Relaxed structures from a DFT study of an O vacancy holding one H in amorphous In-Ga-Zn oxide (In:Ga:Zn = 1:4:1)

They can include metastable forms and reference structures, such as a clean host or a free molecule. Learned potentials proposed many of the starting structures, and made any amorphous part.

A periodic cell (Ga48HIn12O101Zn12, charge +1), relaxed in r2SCAN:
174
Lattice="12.8856 0 0 0 12.8856 0 0 0 12.8856" pbc="T T T"
In 11.863 8.158 0.1
O 7.304 3.17 0.232
O 12.165 3.159 0.246
In 1.875 3.302 0.153
O 9.542 4.325 0.204
Ga 1.898 7.934 0.162
O 4.029 11.904 0.219
Ga 5.864 12.314 0.341
O 3.988 3.606 0.545
Ga 9.045 2.502 0.644
O 5.888 8.137 0.587
Ga 12.206 11.702 0.657
O 3.745 6.509 0.927
O 3.026 9.165 0.932
Ga 2.312 10.872 0.898
O 8.598 0.618 0.954
O 5.444 1.193 1.049
O 0.282 10.346 1.231
O 12.484 0.479 1.266
Ga 10.193 5.759 1.266
O 8.241 9.039 1.341
O 0.658 7.511 1.416
Ga 7.375 7.245 1.563
Zn 6.484 9.989 1.557
O 1.589 4.579 1.806
Zn 3.658 4.907 1.948
Ga 4.46 7.971 1.855
O 10.98 8.173 1.967
Ga 11.701 3.287 2.103
In 3.817 0.616 2.181
O 2.194 1.979 2.153
O 10.07 2.479 2.2
O 6.375 11.899 2.174
O 2.171 12.197 2.156
O 11.553 5.091 2.348
Ga 7.69 0.187 2.43
O 8.771 6.149 2.394
Ga 0.851 0.712 2.614
Zn 0.41 6.022 2.713
O 5.966 6.769 2.736
Zn 9.652 9.333 2.765
O 5.05 9.449 2.759
In 12.65 9.174 2.948
O 12.873 2.46 3.314
Ga 1.654 3.456 3.323
O 3.528 4.076 3.732
O 6.344 3.643 3.813
O 3.036 7.073 3.837
O 11.064 10.331 3.776
O 8.34 0.453 4.048
Zn 9.813 1.792 3.971
O 4.403 1.239 4.071
Ga 9.221 6.66 4.1
O 8.664 8.36 4.077
O 1.413 9.924 4.121
O 0.225 7.512 4.17
O 0.833 0.198 4.409
O 1.157 4.902 4.444
Ga 4.847 2.937 4.493
Ga 6.127 6.718 4.526
In 4.863 10.047 4.662
O 3.589 11.725 4.722
Ga 2.013 8.285 4.797
O 9.321 3.452 4.929
Ga 3.024 5.531 4.892
Ga 1.776 11.579 4.936
O 11.086 0.89 5.009
Ga 7.605 3.925 5.014
O 10.653 6.129 5.062
O 7.76 5.899 5.159
Ga 12.776 1.623 5.392
O 6.206 8.377 5.408
Ga 4.8 0.07 5.538
O 6.079 11.469 5.497
O 4.851 5.882 5.629
Ga 10.676 10.509 5.569
O 8.828 10.866 5.599
Ga 7.659 12.421 5.576
Ga 12.106 7.261 5.682
Zn 8.004 9.152 5.717
O 6.373 1.04 5.947
O 1.542 2.609 5.895
O 11.94 3.401 5.891
O 3.579 8.925 5.864
Ga 10.473 4.462 5.981
O 4.361 3.257 6.3
Ga 0.654 4.334 6.276
O 11.217 8.772 6.324
O 1.214 8.062 6.567
O 2.4 5.229 6.684
O 7.063 3.809 6.783
O 1.518 11.367 6.775
In 10.535 0.504 6.936
O 12.588 5.946 6.864
O 3.691 0.674 7.006
O 11.288 11.465 7
Ga 2.929 2.356 7.069
Ga 5.398 4.639 7.059
Ga 8.167 6.152 7.129
In 5.125 7.873 7.128
O 8.509 0.207 7.182
O 8.667 7.926 7.15
O 12.601 1.039 7.307
Zn 7.042 1.987 7.416
O 9.569 5.048 7.515
In 2.365 9.626 7.493
Ga 1.888 6.694 7.646
O 6.387 6.235 7.713
Ga 10.365 8.327 7.899
O 4.065 10.888 7.92
Zn 0.072 11.924 8.014
O 0.2 3.94 8.256
O 3.452 7.53 8.275
Ga 3.184 12.441 8.35
O 10.298 2.146 8.376
O 6.332 9.152 8.441
Ga 12.13 2.429 8.48
Ga 12.218 5.56 8.733
O 5.181 4.293 8.875
Ga 8.12 12.692 8.917
O 2.743 2.49 9.004
O 11.076 7.036 8.987
O 9.55 9.586 8.991
Ga 5.432 10.609 9.088
O 6.408 12.136 9.085
O 1.008 6.353 9.237
O 1.596 12.694 9.193
O 7.431 1.595 9.332
Ga 7.927 8.722 9.314
O 2.167 9.56 9.54
O 8.124 6.938 9.633
O 12.432 10.752 9.649
Zn 9.683 5.859 9.816
In 6.407 5.749 9.883
In 9.224 2.789 9.992
Ga 4.064 3.398 9.99
Ga 1.559 1.394 10.116
O 12.595 1.714 10.115
Zn 3.514 8.298 10.122
O 4.081 12.836 10.079
O 11.148 4.561 10.205
O 9.291 12.305 10.212
Ga 5.845 0.731 10.304
O 8.218 4.502 10.495
In 10.573 10.694 10.483
Ga 1.817 5.742 10.727
O 5.135 7.288 10.725
Ga 0.881 10.087 10.683
O 4.636 10.137 10.73
O 5.11 2.308 11.047
O 3.374 4.775 10.979
O 7.627 9.306 11.088
Ga 3.565 11.58 11.338
O 2.69 7.15 11.57
O 6.758 0.08 11.748
Zn 5.829 8.909 11.722
O 9.82 1.866 11.813
O 0.775 4.758 11.795
O 0.566 8.673 11.815
Zn 8.722 0.138 11.935
O 1.597 1.585 11.933
O 5.996 5.109 11.935
O 1.848 11.18 11.913
Ga 11.817 4.649 11.96
O 10.333 9.259 12.025
In 11.997 1.33 12.079
Ga 4.409 6.106 12.074
O 11.287 12.131 12.081
Ga 7.848 4.845 12.346
Ga 8.678 8.576 12.404
O 11.161 6.252 12.61
O 8.244 6.746 12.797
Ga 5.511 2.75 12.873
H 6.369 10.705 12.861

A periodic cell (Ga48HIn12O101Zn12, charge +1), relaxed in HSE06:
174
Lattice="12.8856 0 0 0 12.8856 0 0 0 12.8856" pbc="T T T"
Ga 1.875 7.958 0.149
In 11.849 8.128 0.106
O 7.269 3.139 0.213
O 12.135 3.158 0.222
In 1.891 3.293 0.156
O 9.48 4.298 0.23
O 4.036 11.831 0.194
Ga 5.842 12.309 0.352
O 3.985 3.618 0.515
O 5.908 8.163 0.579
Ga 12.289 11.709 0.625
Ga 9.009 2.479 0.655
O 3.796 6.499 0.917
O 3.025 9.15 0.933
Ga 2.353 10.878 0.897
O 8.576 0.6 0.973
O 5.367 1.171 1.029
O 12.516 0.484 1.252
Ga 10.174 5.685 1.271
O 8.253 9.038 1.338
O 0.347 10.373 1.254
O 0.651 7.491 1.389
Ga 7.391 7.255 1.562
Zn 6.494 9.991 1.553
O 1.589 4.568 1.794
Ga 4.474 7.989 1.815
Zn 3.653 4.903 1.936
O 11.029 8.284 1.967
Ga 11.698 3.262 2.085
O 2.202 12.217 2.146
In 3.817 0.628 2.243
O 2.207 1.985 2.184
O 10.069 2.454 2.19
O 6.367 11.907 2.178
O 11.548 5.062 2.348
O 8.803 6.183 2.399
Ga 7.711 0.142 2.46
Ga 0.86 0.719 2.619
Zn 0.398 6.031 2.707
O 5.991 6.788 2.731
O 5.05 9.445 2.757
Zn 9.663 9.359 2.778
In 12.657 9.231 2.964
O 12.872 2.457 3.297
Ga 1.64 3.467 3.316
O 3.519 4.084 3.728
O 6.343 3.643 3.825
O 11.072 10.365 3.807
O 3.02 7.078 3.863
Zn 9.804 1.799 3.979
O 8.342 0.439 4.072
O 4.443 1.252 4.096
Ga 9.221 6.68 4.111
O 8.676 8.378 4.079
O 1.416 9.944 4.139
O 0.216 7.546 4.164
O 0.831 0.207 4.413
O 1.152 4.902 4.438
Ga 4.835 2.965 4.498
Ga 6.12 6.726 4.519
In 4.849 10.056 4.646
O 3.59 11.744 4.722
Ga 2.008 8.299 4.802
O 9.314 3.475 4.912
Ga 3.013 5.535 4.89
O 11.08 0.92 5.036
Ga 7.604 3.95 5.016
Ga 1.78 11.596 4.952
O 10.655 6.148 5.065
O 7.758 5.915 5.158
Ga 12.772 1.634 5.409
O 6.192 8.377 5.402
O 6.079 11.459 5.47
Ga 4.812 0.068 5.555
O 4.853 5.873 5.612
Ga 10.674 10.519 5.589
O 8.828 10.865 5.625
Ga 7.661 12.408 5.606
Ga 12.11 7.277 5.678
Zn 7.99 9.156 5.711
O 1.53 2.615 5.911
O 11.934 3.424 5.878
O 3.584 8.948 5.862
O 6.388 0.993 6.004
Ga 10.466 4.478 5.964
O 4.351 3.263 6.303
Ga 0.646 4.343 6.273
O 11.22 8.781 6.335
O 1.226 8.081 6.567
O 2.393 5.24 6.673
O 7.052 3.803 6.772
O 1.526 11.373 6.787
O 12.614 5.973 6.863
In 10.539 0.517 6.951
O 3.685 0.677 7.009
Ga 5.397 4.644 7.049
O 11.289 11.488 7.005
Ga 2.924 2.357 7.07
Ga 8.155 6.177 7.137
In 5.121 7.882 7.116
O 8.668 7.94 7.145
O 8.532 0.185 7.214
O 12.582 1.063 7.325
Zn 7.054 1.994 7.429
O 9.55 5.058 7.49
In 2.372 9.632 7.49
Ga 1.881 6.702 7.634
O 6.37 6.24 7.695
Ga 10.364 8.328 7.898
O 4.058 10.895 7.926
Zn 0.071 11.927 8.021
O 0.18 3.948 8.239
O 3.451 7.541 8.252
Ga 3.177 12.445 8.35
O 10.289 2.14 8.422
O 6.334 9.146 8.432
Ga 12.117 2.444 8.508
Ga 12.235 5.574 8.734
O 5.197 4.291 8.866
Ga 8.122 12.67 8.937
O 2.745 2.496 9.003
O 11.072 7.029 8.967
O 9.551 9.569 9.002
Ga 5.431 10.599 9.076
O 6.414 12.117 9.107
O 1.025 6.346 9.236
O 1.596 12.715 9.194
O 7.426 1.571 9.344
Ga 7.929 8.701 9.3
O 2.15 9.551 9.528
O 8.117 6.905 9.571
O 12.421 10.751 9.659
Zn 9.683 5.819 9.762
In 6.403 5.748 9.87
In 9.178 2.744 10.019
Ga 4.071 3.404 9.975
Ga 1.562 1.405 10.124
O 12.603 1.74 10.14
Zn 3.504 8.285 10.109
O 4.081 12.81 10.078
O 11.194 4.594 10.204
O 9.269 12.261 10.246
Ga 5.83 0.71 10.308
O 8.235 4.486 10.493
In 10.573 10.674 10.494
Ga 1.829 5.745 10.73
O 5.127 7.269 10.714
Ga 0.874 10.08 10.677
O 4.632 10.109 10.704
O 3.391 4.793 10.947
O 5.098 2.297 11.027
O 7.631 9.258 11.076
Ga 3.565 11.542 11.32
O 2.681 7.155 11.577
Zn 5.831 8.888 11.697
O 6.73 0.089 11.764
O 9.791 1.842 11.825
O 0.807 4.754 11.805
O 0.537 8.684 11.823
O 1.621 1.602 11.931
Ga 11.858 4.66 11.947
O 6.004 5.109 11.899
O 1.849 11.161 11.904
Zn 8.687 0.114 11.953
O 10.332 9.228 12.01
In 11.967 1.329 12.076
Ga 4.413 6.092 12.062
O 11.333 12.125 12.076
Ga 7.826 4.826 12.337
Ga 8.678 8.561 12.406
O 11.155 6.219 12.647
O 8.232 6.735 12.799
Ga 5.484 2.715 12.858
H 6.421 10.725 12.854
